Relaxed structures from a DFT study of these cases:
- MoOF4 adsorbed on a full inhibitor layer of acetic acid (bound by AcOH + OH* → C2H3O2* + H2O; 3.4 per nm²) on amorphous SiO2 with 4.1 OH per nm²
- the reaction [C2H3O2]* + MoOF4 → F* + [C2H3O2]MoOF3 at a full inhibitor layer of acetic acid (bound by AcOH + OH* → C2H3O2* + H2O; 3.4 per nm²) on amorphous SiO2 with 4.1 OH per nm²
- the reaction MoOF4 → MoOF3* + F* at a full inhibitor layer of acetic acid (bound by AcOH + OH* → C2H3O2* + H2O; 3.4 per nm²) on amorphous SiO2 with 4.1 OH per nm²
- the reaction O-H* + MoOF4 → O-MoOF3* + HF at a full inhibitor layer of acetic acid (bound by AcOH + OH* → C2H3O2* + H2O; 3.4 per nm²) on amorphous SiO2 with 4.1 OH per nm²
- MoOF4 adsorbed on a full inhibitor layer of acetic acid (bound by AcOH + OH* → C2H3O2* + H2O; 3.4 per nm²), less one molecule per cell, on amorphous SiO2 with 4.1 OH per nm²
- the reaction [C2H3O2]* + MoOF4 → F* + [C2H3O2]MoOF3 at a full inhibitor layer of acetic acid (bound by AcOH + OH* → C2H3O2* + H2O; 3.4 per nm²), less one molecule per cell, on amorphous SiO2 with 4.1 OH per nm²
- the reaction O-H* + MoOF4 → O-MoOF3* + HF at a full inhibitor layer of acetic acid (bound by AcOH + OH* → C2H3O2* + H2O; 3.4 per nm²), less one molecule per cell, on amorphous SiO2 with 4.1 OH per nm²
- the reaction MoOF4 → MoOF3* + F* at a full inhibitor layer of acetic acid (bound by AcOH + OH* → C2H3O2* + H2O; 3.4 per nm²), less one molecule per cell, on amorphous SiO2 with 4.1 OH per nm²

They can include metastable forms and reference structures, such as a clean host or a free molecule. Learned potentials proposed many of the starting structures, and made any amorphous part.

A slab (C10F4H22MoO66Si29), relaxed in r2SCAN+rVV10 with the first 34 atoms held:
132
Lattice="12.0481 0 0 -0.1842 12.0409 0 0 0 27.5" pbc="T T F"
H 6.495 8.504 6
H 1.397 2.37 6.221
H 5.891 4.253 6.189
H 11.44 11.547 6.235
O 0.269 11.591 6.618
O 0.771 2.226 6.933
O 8.161 3.645 7.092
H 10.633 4.226 7.212
Si 6.606 3.958 7.436
Si 6.571 8.685 7.449
Si 0.771 0.764 7.654
O 7.192 10.182 7.743
H 2.94 4.14 7.884
Si 9.444 3.98 8.027
O 5.941 2.668 8.148
O 7.549 7.546 8.092
O 5.076 8.57 8.086
O 2.237 0.405 8.21
O 6.488 5.182 8.481
O 9.145 0.083 8.704
O 11.695 0.874 8.784
O 9.067 5.368 8.81
O 3.884 10.753 8.875
O 9.703 2.679 8.951
Si 7.654 6.183 8.968
Si 7.948 10.878 9
Si 3.326 0.06 9.347
Si 10.2 1.178 9.301
Si 4.285 9.267 9.312
O 8.806 9.659 9.647
O 2.968 8.441 9.835
O 6.863 11.426 10.101
O 5.329 9.28 10.562
O 2.308 11.819 10.685
Si 3.001 4.293 9.329
O 2.991 5.886 9.482
O 4.473 1.163 9.659
Si 5.352 2.52 9.654
O 4.373 3.748 9.989
O 1.793 3.556 10.121
O 7.3 6.458 10.517
Si 2.835 7.026 10.586
O 6.545 2.645 10.755
O 10.336 1.103 10.908
Si 9.201 9.478 11.216
O 1.4 6.798 11.305
O 10.687 9.99 11.501
O 11.744 3.28 11.566
O 4.128 7.041 11.588
Si 1.318 3.306 11.655
O 9.002 7.965 11.735
Si 7.106 11.485 11.712
O 9.049 3.179 11.765
Si 10.465 2.371 11.923
Si 4.966 8.407 11.924
Si 7.602 2.465 11.96
Si 7.66 7.086 11.951
Si 1.997 0.284 12.137
O 7.905 0.883 12.074
O 8.189 10.373 12.091
O 1.966 1.917 12.211
O 0.307 11.808 12.306
O 6.402 7.951 12.527
O 1.762 4.577 12.581
O 5.879 11.263 12.748
Si 1.214 6.102 12.775
Si 11.417 10.614 12.803
O 4.007 9.246 12.909
O 7.97 5.924 13.024
O 2.761 11.595 13.225
O 10.737 1.837 13.421
O 7.045 2.876 13.433
O 11.747 6.069 13.383
O 0.219 9.375 13.392
O 1.953 7.222 13.706
O 10.326 11.266 13.846
H 5.753 4.894 14.002
Si 3.351 10.287 13.975
H 4.8 6.356 14.314
Si 10.221 0.714 14.444
Si 1.157 8.483 14.374
Si 5.887 11.387 14.386
Si 8.565 5.719 14.501
O 9.16 4.236 14.635
O 6.119 0.891 14.797
O 8.693 1.11 14.798
Si 7.317 1.961 14.756
C 5.22 5.452 14.767
Si 11.296 6.506 14.894
O 9.711 6.816 14.851
O 2.28 9.503 14.907
O 7.159 10.498 14.946
O 4.53 10.763 14.96
O 0.951 0.238 15.23
H 4.382 4.881 15.163
O 1.507 4.812 15.374
O 0.096 7.798 15.408
H 9.365 3.911 15.544
O 7.413 6.03 15.648
H 9.415 9.556 15.747
O 10.94 0.772 15.935
C 6.115 5.877 15.877
O 11.468 5.3 16.015
C 0.169 0.358 16.139
O 7.108 2.874 16.105
C 0.586 4.611 16.127
C 7.614 10.584 16.234
F 3.217 6.93 16.451
H 8.181 8.56 16.489
C 8.647 9.548 16.521
O 5.733 6.139 17.01
O 7.203 11.411 17.005
O 9.084 3.243 17.096
H 1.432 2.989 17.193
C 7.895 3.03 17.196
H 11.676 3.081 17.242
C 0.564 3.639 17.253
F 3.635 4.52 17.406
H 9.075 9.715 17.505
C 0.45 0.048 17.571
H 1.336 12.004 17.733
H 11.841 11.131 17.807
Mo 3.713 6.246 18.106
H 0.004 0.795 18.227
H 0.594 4.199 18.192
H 6.295 3.643 18.44
H 6.714 1.94 18.547
C 7.134 2.945 18.467
F 4.382 7.913 18.533
O 2.231 6.282 18.865
H 7.781 3.159 19.311
F 4.787 5.544 19.446

A slab (C10F4H22MoO66Si29), relaxed in r2SCAN+rVV10 with the first 34 atoms held:
132
Lattice="12.0481 0 0 -0.1842 12.0409 0 0 0 27.5" pbc="T T F"
H 6.495 8.504 6
H 1.397 2.37 6.221
H 5.891 4.253 6.189
H 11.44 11.547 6.235
O 0.269 11.591 6.618
O 0.771 2.226 6.933
O 8.161 3.645 7.092
H 10.633 4.226 7.212
Si 6.606 3.958 7.436
Si 6.571 8.685 7.449
Si 0.771 0.764 7.654
O 7.192 10.182 7.743
H 2.94 4.14 7.884
Si 9.444 3.98 8.027
O 5.941 2.668 8.148
O 7.549 7.546 8.092
O 5.076 8.57 8.086
O 2.237 0.405 8.21
O 6.488 5.182 8.481
O 9.145 0.083 8.704
O 11.695 0.874 8.784
O 9.067 5.368 8.81
O 3.884 10.753 8.875
O 9.703 2.679 8.951
Si 7.654 6.183 8.968
Si 7.948 10.878 9
Si 3.326 0.06 9.347
Si 10.2 1.178 9.301
Si 4.285 9.267 9.312
O 8.806 9.659 9.647
O 2.968 8.441 9.835
O 6.863 11.426 10.101
O 5.329 9.28 10.562
O 2.308 11.819 10.685
Si 3.004 4.294 9.33
O 3 5.888 9.481
O 4.474 1.162 9.658
Si 5.354 2.518 9.657
O 4.377 3.748 9.99
O 1.796 3.56 10.124
O 7.317 6.437 10.521
Si 2.837 7.026 10.586
O 6.545 2.634 10.765
O 10.341 1.103 10.907
Si 9.193 9.472 11.219
O 1.4 6.793 11.301
O 10.673 9.999 11.5
O 11.745 3.283 11.571
O 4.123 7.045 11.593
Si 1.319 3.308 11.657
O 9.01 7.956 11.735
Si 7.105 11.488 11.713
O 9.053 3.175 11.762
Si 10.47 2.367 11.926
Si 4.97 8.407 11.926
Si 7.609 2.458 11.965
Si 7.668 7.075 11.951
Si 1.995 0.285 12.135
O 7.924 0.878 12.075
O 8.167 10.354 12.099
O 1.965 1.917 12.209
O 0.305 11.806 12.3
O 6.414 7.95 12.488
O 1.767 4.577 12.586
Si 1.223 6.104 12.776
Si 11.418 10.61 12.798
O 5.877 11.304 12.758
O 4.024 9.258 12.915
O 7.964 5.923 13.042
O 2.761 11.595 13.216
O 10.747 1.819 13.418
O 7.058 2.865 13.444
O 11.756 6.068 13.384
O 0.223 9.367 13.371
O 1.959 7.23 13.7
O 10.337 11.252 13.859
H 5.706 5.026 13.991
Si 3.355 10.294 13.973
H 4.901 6.562 14.384
Si 1.16 8.487 14.364
Si 5.881 11.404 14.396
Si 10.242 0.702 14.454
O 9.257 4.204 14.545
Si 8.593 5.668 14.495
O 8.724 1.119 14.824
Si 7.352 1.969 14.774
C 5.233 5.6 14.783
O 6.158 0.895 14.861
Si 11.307 6.503 14.895
O 9.716 6.788 14.863
O 2.272 9.518 14.9
O 4.512 10.812 14.966
O 7.175 10.651 15.078
O 0.999 0.319 15.19
H 4.348 5.092 15.166
O 6.431 8.539 15.223
H 9.49 3.864 15.437
O 1.568 4.881 15.396
O 0.094 7.807 15.399
C 7.234 9.374 15.543
O 7.476 5.814 15.699
O 10.981 0.762 15.937
C 6.168 5.888 15.902
H 9.318 9.341 15.912
O 11.509 5.302 16.02
C 0.227 0.391 16.113
O 7.152 2.887 16.127
C 0.651 4.658 16.146
F 3.34 7.154 16.425
C 8.391 9.185 16.467
H 8.374 8.184 16.889
O 9.177 3.243 17.031
O 5.812 6.17 17.039
H 1.532 3.059 17.22
C 7.975 3.157 17.164
H 11.774 3.134 17.302
C 0.658 3.7 17.287
H 8.349 9.938 17.256
C 0.545 0.065 17.534
F 3.565 4.841 17.622
H 1.437 12.031 17.665
H -0.094 11.14 17.772
Mo 3.845 6.613 18.128
H 0.113 0.8 18.21
H 0.704 4.273 18.217
H 6.585 4.237 18.332
F 4.69 8.245 18.346
C 7.237 3.367 18.438
H 6.59 2.511 18.636
O 2.407 6.89 18.919
H 7.935 3.527 19.254
F 4.882 5.957 19.522

A slab (C10F4H22MoO66Si29), relaxed in r2SCAN+rVV10 with the first 34 atoms held:
132
Lattice="12.0481 0 0 -0.1842 12.0409 0 0 0 27.5" pbc="T T F"
H 6.495 8.504 6
H 1.397 2.37 6.221
H 5.891 4.253 6.189
H 11.44 11.547 6.235
O 0.269 11.591 6.618
O 0.771 2.226 6.933
O 8.161 3.645 7.092
H 10.633 4.226 7.212
Si 6.606 3.958 7.436
Si 6.571 8.685 7.449
Si 0.771 0.764 7.654
O 7.192 10.182 7.743
H 2.94 4.14 7.884
Si 9.444 3.98 8.027
O 5.941 2.668 8.148
O 7.549 7.546 8.092
O 5.076 8.57 8.086
O 2.237 0.405 8.21
O 6.488 5.182 8.481
O 9.145 0.083 8.704
O 11.695 0.874 8.784
O 9.067 5.368 8.81
O 3.884 10.753 8.875
O 9.703 2.679 8.951
Si 7.654 6.183 8.968
Si 7.948 10.878 9
Si 3.326 0.06 9.347
Si 10.2 1.178 9.301
Si 4.285 9.267 9.312
O 8.806 9.659 9.647
O 2.968 8.441 9.835
O 6.863 11.426 10.101
O 5.329 9.28 10.562
O 2.308 11.819 10.685
Si 3.004 4.294 9.329
O 3.001 5.888 9.481
O 4.475 1.162 9.659
Si 5.353 2.518 9.656
O 4.376 3.747 9.99
O 1.795 3.562 10.123
O 7.317 6.437 10.521
Si 2.837 7.026 10.586
O 6.546 2.635 10.762
O 10.34 1.103 10.908
Si 9.194 9.474 11.219
O 1.399 6.791 11.299
O 10.674 10 11.504
O 11.745 3.282 11.57
O 4.122 7.045 11.594
Si 1.319 3.308 11.656
O 9.011 7.958 11.736
Si 7.105 11.489 11.713
O 9.053 3.176 11.764
Si 10.47 2.368 11.925
Si 4.97 8.406 11.925
Si 7.608 2.461 11.962
Si 7.668 7.077 11.951
Si 1.995 0.284 12.135
O 7.922 0.88 12.077
O 8.169 10.357 12.1
O 1.965 1.917 12.21
O 0.306 11.806 12.307
O 6.413 7.95 12.488
O 1.763 4.577 12.586
Si 1.218 6.104 12.774
Si 11.415 10.613 12.804
O 5.876 11.303 12.756
O 4.024 9.258 12.914
O 7.966 5.928 13.043
O 2.762 11.595 13.218
O 10.747 1.823 13.419
O 7.054 2.871 13.44
O 11.752 6.07 13.386
O 0.215 9.37 13.386
O 1.956 7.229 13.698
H 5.731 5.083 13.938
O 10.329 11.257 13.859
Si 3.356 10.292 13.973
H 4.846 6.555 14.401
Si 1.159 8.486 14.368
Si 5.88 11.407 14.393
Si 10.236 0.708 14.454
Si 8.59 5.677 14.499
O 9.25 4.212 14.553
O 8.719 1.129 14.823
Si 7.345 1.976 14.77
C 5.236 5.598 14.756
O 6.152 0.899 14.855
Si 11.305 6.503 14.898
O 9.715 6.796 14.868
O 2.278 9.512 14.901
O 4.515 10.807 14.965
H 4.382 5.027 15.119
O 7.177 10.661 15.078
O 0.985 0.272 15.209
O 6.459 8.54 15.226
H 9.481 3.872 15.445
O 1.544 4.848 15.385
O 0.101 7.8 15.407
C 7.249 9.387 15.547
O 7.468 5.827 15.7
O 10.973 0.767 15.939
C 6.156 5.888 15.886
H 9.332 9.405 15.933
O 11.495 5.299 16.021
C 0.208 0.366 16.125
O 7.14 2.894 16.122
C 0.625 4.633 16.136
F 3.288 7.073 16.393
C 8.404 9.218 16.478
H 8.411 8.215 16.892
O 9.162 3.24 17.036
O 5.781 6.16 17.02
H 1.481 3.004 17.186
C 7.96 3.152 17.165
H 11.727 3.115 17.281
C 0.621 3.663 17.266
H 8.335 9.964 17.271
C 0.508 0.034 17.55
F 3.598 4.698 17.479
H 1.397 11.978 17.692
H -0.153 11.119 17.783
Mo 3.759 6.455 18.077
H 0.081 0.778 18.22
H 0.684 4.225 18.201
C 7.22 3.353 18.439
H 6.63 4.27 18.362
F 4.501 8.115 18.418
H 6.516 2.536 18.598
O 2.28 6.599 18.828
H 7.918 3.438 19.266
F 4.794 5.788 19.468

A slab (C10H22O65Si29), relaxed in r2SCAN+rVV10 with the first 34 atoms held:
126
Lattice="12.0481 0 0 -0.1842 12.0409 0 0 0 27.5" pbc="T T F"
H 6.495 8.504 6
H 1.397 2.37 6.221
H 5.891 4.253 6.189
H 11.44 11.547 6.235
O 0.269 11.591 6.618
O 0.771 2.226 6.933
O 8.161 3.645 7.092
H 10.633 4.226 7.212
Si 6.606 3.958 7.436
Si 6.571 8.685 7.449
Si 0.771 0.764 7.654
O 7.192 10.182 7.743
H 2.94 4.14 7.884
Si 9.444 3.98 8.027
O 5.941 2.668 8.148
O 7.549 7.546 8.092
O 5.076 8.57 8.086
O 2.237 0.405 8.21
O 6.488 5.182 8.481
O 9.145 0.083 8.704
O 11.695 0.874 8.784
O 9.067 5.368 8.81
O 3.884 10.753 8.875
O 9.703 2.679 8.951
Si 7.654 6.183 8.968
Si 7.948 10.878 9
Si 3.326 0.06 9.347
Si 10.2 1.178 9.301
Si 4.285 9.267 9.312
O 8.806 9.659 9.647
O 2.968 8.441 9.835
O 6.863 11.426 10.101
O 5.329 9.28 10.562
O 2.308 11.819 10.685
Si 3.006 4.295 9.33
O 3.005 5.889 9.478
O 4.474 1.162 9.66
Si 5.355 2.517 9.657
O 4.377 3.746 9.99
O 1.798 3.569 10.132
O 7.315 6.441 10.521
Si 2.844 7.025 10.584
O 6.543 2.635 10.767
O 10.342 1.103 10.907
Si 9.19 9.468 11.218
O 1.409 6.785 11.303
O 10.674 9.992 11.491
O 11.748 3.28 11.576
O 4.128 7.044 11.592
Si 1.321 3.307 11.663
O 9.009 7.955 11.74
Si 7.107 11.487 11.712
O 9.054 3.173 11.764
Si 10.47 2.367 11.926
Si 4.972 8.407 11.925
Si 7.609 2.459 11.966
Si 7.666 7.071 11.958
Si 1.993 0.285 12.133
O 7.924 0.878 12.072
O 8.172 10.358 12.099
O 1.969 1.916 12.215
O 0.3 11.814 12.293
O 6.417 7.962 12.493
O 1.764 4.57 12.605
Si 1.225 6.1 12.776
Si 11.422 10.609 12.782
O 5.876 11.303 12.754
O 4.021 9.258 12.911
O 7.949 5.924 13.05
O 2.748 11.588 13.221
O 10.75 1.811 13.417
O 7.062 2.857 13.449
O 11.757 6.068 13.381
O 0.243 9.374 13.35
O 1.96 7.223 13.707
O 10.344 11.238 13.853
Si 3.352 10.288 13.972
H 5.578 4.846 14.108
H 5.281 6.574 14.264
Si 10.242 0.688 14.442
Si 1.156 8.487 14.353
Si 5.88 11.4 14.392
O 9.277 4.215 14.517
Si 8.566 5.665 14.515
O 8.723 1.09 14.808
Si 7.359 1.953 14.772
C 5.241 5.623 14.796
O 6.155 0.889 14.864
Si 11.287 6.511 14.881
O 9.702 6.794 14.855
O 2.28 9.5 14.906
O 4.509 10.808 14.964
H 4.222 5.431 15.122
O 7.176 10.644 15.063
O 0.997 0.281 15.213
O 6.422 8.541 15.305
H 9.514 3.861 15.4
O 0.08 7.817 15.384
O 1.59 4.925 15.47
C 7.245 9.378 15.56
O 7.483 5.778 15.725
H 9.345 9.342 15.828
O 10.974 0.748 15.931
O 11.499 5.314 16.012
C 6.139 5.724 15.981
C 0.212 0.374 16.123
O 7.196 2.849 16.142
C 0.637 4.679 16.168
C 8.445 9.206 16.431
H 8.445 8.215 16.874
O 9.249 3.189 16.989
O 5.777 5.758 17.125
H 11.766 3.044 17.155
C 8.051 3.1 17.155
H 8.447 9.981 17.2
H 1.517 3.098 17.274
C 0.598 3.677 17.271
C 0.512 0.07 17.555
H 1.401 12.022 17.697
H -0.149 11.161 17.809
H 0.085 0.829 18.208
H 0.482 4.202 18.221
H 6.773 4.216 18.379
C 7.355 3.292 18.453
H 6.651 2.479 18.628
H 8.08 3.367 19.258

A slab (C10F4H22MoO66Si29), relaxed in r2SCAN+rVV10 with the first 34 atoms held:
132
Lattice="12.0481 0 0 -0.1842 12.0409 0 0 0 27.5" pbc="T T F"
H 6.495 8.504 6
H 1.397 2.37 6.221
H 5.891 4.253 6.189
H 11.44 11.547 6.235
O 0.269 11.591 6.618
O 0.771 2.226 6.933
O 8.161 3.645 7.092
H 10.633 4.226 7.212
Si 6.606 3.958 7.436
Si 6.571 8.685 7.449
Si 0.771 0.764 7.654
O 7.192 10.182 7.743
H 2.94 4.14 7.884
Si 9.444 3.98 8.027
O 5.941 2.668 8.148
O 7.549 7.546 8.092
O 5.076 8.57 8.086
O 2.237 0.405 8.21
O 6.488 5.182 8.481
O 9.145 0.083 8.704
O 11.695 0.874 8.784
O 9.067 5.368 8.81
O 3.884 10.753 8.875
O 9.703 2.679 8.951
Si 7.654 6.183 8.968
Si 7.948 10.878 9
Si 3.326 0.06 9.347
Si 10.2 1.178 9.301
Si 4.285 9.267 9.312
O 8.806 9.659 9.647
O 2.968 8.441 9.835
O 6.863 11.426 10.101
O 5.329 9.28 10.562
O 2.308 11.819 10.685
Si 2.998 4.302 9.332
O 2.989 5.896 9.487
O 4.475 1.166 9.662
Si 5.354 2.526 9.661
O 4.372 3.754 9.984
O 1.792 3.585 10.144
O 7.342 6.395 10.551
Si 2.829 7.032 10.596
O 6.538 2.677 10.778
O 10.32 1.072 10.901
Si 9.212 9.471 11.211
O 1.397 6.806 11.321
O 10.713 9.951 11.47
O 11.738 3.253 11.562
O 4.119 7.051 11.598
O 9.077 3.17 11.742
Si 1.306 3.315 11.671
O 8.994 7.963 11.735
Si 7.116 11.481 11.709
Si 10.471 2.333 11.918
Si 4.954 8.422 11.925
Si 7.62 2.489 11.964
Si 7.66 7.076 11.977
Si 1.987 0.295 12.127
O 7.865 0.898 12.079
O 8.237 10.405 12.086
O 1.969 1.927 12.212
O 0.296 11.815 12.268
O 6.399 7.973 12.486
O 1.695 4.587 12.625
O 5.894 11.202 12.732
Si 1.183 6.127 12.796
Si 11.456 10.581 12.759
O 4.005 9.26 12.921
O 7.939 6.045 13.215
O 2.737 11.601 13.215
O 0.313 9.361 13.301
O 10.75 1.743 13.387
O 11.704 6.17 13.384
O 7.186 2.924 13.476
O 1.97 7.209 13.736
O 10.389 11.181 13.851
H 5.251 6.052 14.02
Si 3.349 10.313 13.976
Si 10.254 0.631 14.428
Si 1.193 8.504 14.36
Si 5.883 11.383 14.362
O 6.128 0.916 14.672
Si 7.395 1.891 14.715
O 8.708 0.957 14.767
Si 8.22 6.499 14.754
O 9.698 7.147 14.823
F 9.635 3.555 14.874
Si 11.232 6.661 14.871
O 2.293 9.527 14.922
O 4.497 10.863 14.947
O 7.165 10.55 14.978
C 5.123 6.237 15.088
O 1.011 0.361 15.214
O 7.135 7.613 15.229
H 4.064 6.282 15.326
H 9.101 4.155 15.39
O 0.111 7.887 15.406
O 1.381 4.933 15.478
C 5.788 7.516 15.497
H 5.585 5.403 15.622
O 10.962 0.709 15.924
O 8.166 5.326 15.894
H 9.342 9.732 15.923
O 11.305 5.437 15.98
O 5.243 8.436 16.029
C 0.217 0.391 16.122
O 7.299 2.753 16.113
C 0.393 4.713 16.138
H 4.589 2.24 16.229
C 7.467 10.707 16.296
C 8.642 9.907 16.738
H 11.467 3.019 16.937
C 6.395 3.001 17.042
O 6.827 11.445 17.006
C 5.177 2.158 17.146
H 8.273 8.936 17.074
H 5.466 1.109 17.238
H 1.188 3.097 17.248
C 0.263 3.663 17.184
C 0.516 0.061 17.546
H 9.117 10.405 17.58
H 1.59 0.055 17.711
H -0.061 11.102 17.749
O 6.601 3.935 17.81
F 9.326 3.926 17.808
F 6.79 6.543 17.82
Mo 8.296 5.467 17.856
O 9.463 6.654 17.908
H 4.593 2.488 18
H 0.032 4.128 18.144
H 0.01 0.749 18.222
F 8.034 5.193 19.66

A slab (C10F3H21MoO66Si29), relaxed in r2SCAN+rVV10 with the first 34 atoms held:
130
Lattice="12.0481 0 0 -0.1842 12.0409 0 0 0 27.5" pbc="T T F"
H 6.495 8.504 6
H 1.397 2.37 6.221
H 5.891 4.253 6.189
H 11.44 11.547 6.235
O 0.269 11.591 6.618
O 0.771 2.226 6.933
O 8.161 3.645 7.092
H 10.633 4.226 7.212
Si 6.606 3.958 7.436
Si 6.571 8.685 7.449
Si 0.771 0.764 7.654
O 7.192 10.182 7.743
H 2.94 4.14 7.884
Si 9.444 3.98 8.027
O 5.941 2.668 8.148
O 7.549 7.546 8.092
O 5.076 8.57 8.086
O 2.237 0.405 8.21
O 6.488 5.182 8.481
O 9.145 0.083 8.704
O 11.695 0.874 8.784
O 9.067 5.368 8.81
O 3.884 10.753 8.875
O 9.703 2.679 8.951
Si 7.654 6.183 8.968
Si 7.948 10.878 9
Si 3.326 0.06 9.347
Si 10.2 1.178 9.301
Si 4.285 9.267 9.312
O 8.806 9.659 9.647
O 2.968 8.441 9.835
O 6.863 11.426 10.101
O 5.329 9.28 10.562
O 2.308 11.819 10.685
Si 3.006 4.299 9.327
O 3.011 5.894 9.463
O 4.475 1.165 9.66
Si 5.355 2.522 9.66
O 4.375 3.751 9.987
O 1.797 3.58 10.133
O 7.334 6.399 10.544
Si 2.839 7.023 10.576
O 6.534 2.665 10.781
O 10.321 1.082 10.908
Si 9.201 9.467 11.216
O 1.396 6.786 11.273
O 10.696 9.96 11.49
O 11.743 3.256 11.552
O 4.121 7.041 11.587
O 9.065 3.185 11.723
Si 1.314 3.31 11.66
O 8.987 7.958 11.735
Si 7.108 11.483 11.71
Si 10.463 2.357 11.91
Si 4.953 8.414 11.922
Si 7.616 2.49 11.967
Si 7.653 7.067 11.976
Si 1.98 0.285 12.128
O 7.864 0.897 12.095
O 8.219 10.398 12.087
O 1.966 1.92 12.209
O 0.282 11.82 12.274
O 6.395 7.967 12.487
O 1.712 4.583 12.605
O 5.873 11.204 12.716
Si 1.185 6.123 12.75
Si 11.42 10.607 12.782
O 3.995 9.244 12.916
O 7.926 6.009 13.186
O 2.715 11.575 13.218
O 11.7 6.148 13.311
O 10.692 1.852 13.427
O 0.237 9.385 13.381
O 7.193 2.945 13.477
O 1.948 7.225 13.68
O 10.342 11.259 13.833
Si 3.333 10.286 13.977
H 5.22 6.063 14.113
Si 5.861 11.383 14.348
Si 10.221 0.694 14.441
Si 1.158 8.481 14.365
O 6.081 0.922 14.635
Si 7.328 1.914 14.727
Si 8.221 6.425 14.737
O 8.691 1.055 14.809
Si 11.229 6.577 14.818
O 9.704 7.07 14.785
O 2.276 9.494 14.92
O 4.486 10.84 14.94
O 7.163 10.581 14.957
O 0.987 0.381 15.202
C 5.122 6.274 15.181
O 7.175 7.583 15.204
H 4.071 6.362 15.443
O 0.112 7.782 15.399
O 1.445 4.948 15.463
C 5.848 7.532 15.549
H 5.566 5.437 15.725
O 11.304 5.264 15.823
O 10.948 0.757 15.926
O 8.15 5.255 15.851
H 9.284 9.68 15.954
C 0.2 0.412 16.115
O 7.217 2.76 16.113
C 0.447 4.663 16.08
O 5.359 8.472 16.102
H 4.516 2.302 16.238
C 7.435 10.719 16.287
C 8.575 9.883 16.755
H 11.552 3.017 17.036
O 6.796 11.473 16.98
C 6.334 3.024 17.061
H 8.165 8.927 17.088
H 5.371 1.151 17.247
C 5.099 2.205 17.156
C 0.36 3.672 17.187
H 1.29 3.115 17.255
C 0.498 0.06 17.533
H 9.049 10.37 17.604
H 1.572 0.034 17.695
F 9.339 3.735 17.699
H -0.095 11.106 17.727
O 6.58 3.939 17.834
Mo 8.417 5.348 17.757
O 9.659 6.46 17.788
F 6.982 6.532 17.851
H 4.519 2.538 18.012
H 0.177 4.207 18.123
H 0.005 0.748 18.219
F 8.209 5.076 19.578

A slab (C10H22O65Si29), relaxed in r2SCAN+rVV10 with the first 34 atoms held:
126
Lattice="12.0481 0 0 -0.1842 12.0409 0 0 0 27.5" pbc="T T F"
H 6.495 8.504 6
H 1.397 2.37 6.221
H 5.891 4.253 6.189
H 11.44 11.547 6.235
O 0.269 11.591 6.618
O 0.771 2.226 6.933
O 8.161 3.645 7.092
H 10.633 4.226 7.212
Si 6.606 3.958 7.436
Si 6.571 8.685 7.449
Si 0.771 0.764 7.654
O 7.192 10.182 7.743
H 2.94 4.14 7.884
Si 9.444 3.98 8.027
O 5.941 2.668 8.148
O 7.549 7.546 8.092
O 5.076 8.57 8.086
O 2.237 0.405 8.21
O 6.488 5.182 8.481
O 9.145 0.083 8.704
O 11.695 0.874 8.784
O 9.067 5.368 8.81
O 3.884 10.753 8.875
O 9.703 2.679 8.951
Si 7.654 6.183 8.968
Si 7.948 10.878 9
Si 3.326 0.06 9.347
Si 10.2 1.178 9.301
Si 4.285 9.267 9.312
O 8.806 9.659 9.647
O 2.968 8.441 9.835
O 6.863 11.426 10.101
O 5.329 9.28 10.562
O 2.308 11.819 10.685
Si 3.003 4.295 9.33
O 2.994 5.889 9.476
O 4.472 1.165 9.658
Si 5.353 2.52 9.657
O 4.376 3.75 9.988
O 1.796 3.567 10.132
O 7.306 6.457 10.519
Si 2.841 7.025 10.585
O 6.543 2.643 10.763
O 10.337 1.104 10.908
Si 9.199 9.472 11.215
O 1.408 6.79 11.309
O 10.687 9.987 11.486
O 11.745 3.28 11.571
O 4.134 7.039 11.584
Si 1.318 3.308 11.663
O 9.004 7.961 11.738
Si 7.107 11.483 11.712
O 9.049 3.176 11.763
Si 10.465 2.371 11.924
Si 4.971 8.405 11.923
Si 7.603 2.463 11.966
Si 7.663 7.077 11.96
Si 1.997 0.286 12.135
O 7.907 0.881 12.072
O 8.193 10.373 12.09
O 1.97 1.918 12.213
O 0.304 11.815 12.293
O 6.408 7.959 12.522
O 1.758 4.571 12.605
O 5.878 11.262 12.746
Si 1.218 6.101 12.781
Si 11.424 10.61 12.781
O 4.004 9.243 12.905
O 7.962 5.92 13.035
O 2.755 11.591 13.224
O 10.739 1.827 13.419
O 7.055 2.861 13.446
O 11.751 6.071 13.386
O 0.242 9.375 13.354
O 1.958 7.221 13.714
O 10.344 11.249 13.841
Si 3.35 10.283 13.969
H 5.595 4.797 14.085
H 5.105 6.466 14.314
Si 10.233 0.695 14.437
Si 1.152 8.487 14.357
Si 5.889 11.375 14.385
Si 8.538 5.715 14.528
O 9.189 4.244 14.612
O 6.13 0.876 14.807
O 8.702 1.068 14.791
Si 7.336 1.938 14.762
C 5.193 5.501 14.817
O 9.697 6.823 14.849
Si 11.278 6.519 14.885
O 2.278 9.499 14.907
O 7.16 10.475 14.931
O 4.527 10.758 14.957
O 0.976 0.271 15.223
H 4.213 5.177 15.16
O 0.078 7.819 15.389
H 9.397 3.907 15.512
O 1.564 4.919 15.48
O 7.41 5.992 15.675
H 9.446 9.589 15.718
O 10.952 0.754 15.928
O 11.475 5.32 16.015
C 6.119 5.637 15.981
C 0.189 0.37 16.131
O 7.167 2.829 16.125
C 0.607 4.675 16.174
C 7.605 10.537 16.221
H 8.242 8.525 16.41
C 8.671 9.527 16.484
O 7.16 11.324 17.015
H 11.727 3.035 17.141
O 9.166 3.197 17.069
O 5.816 5.509 17.133
C 7.983 2.968 17.196
H 1.476 3.092 17.287
C 0.555 3.67 17.273
H 9.085 9.677 17.477
C 0.475 0.069 17.564
H 1.362 12.016 17.718
H 11.854 11.163 17.814
H 0.044 0.83 18.214
H 0.423 4.19 18.225
H 6.809 1.847 18.536
C 7.257 2.842 18.484
H 6.447 3.575 18.491
H 7.935 3.006 19.317
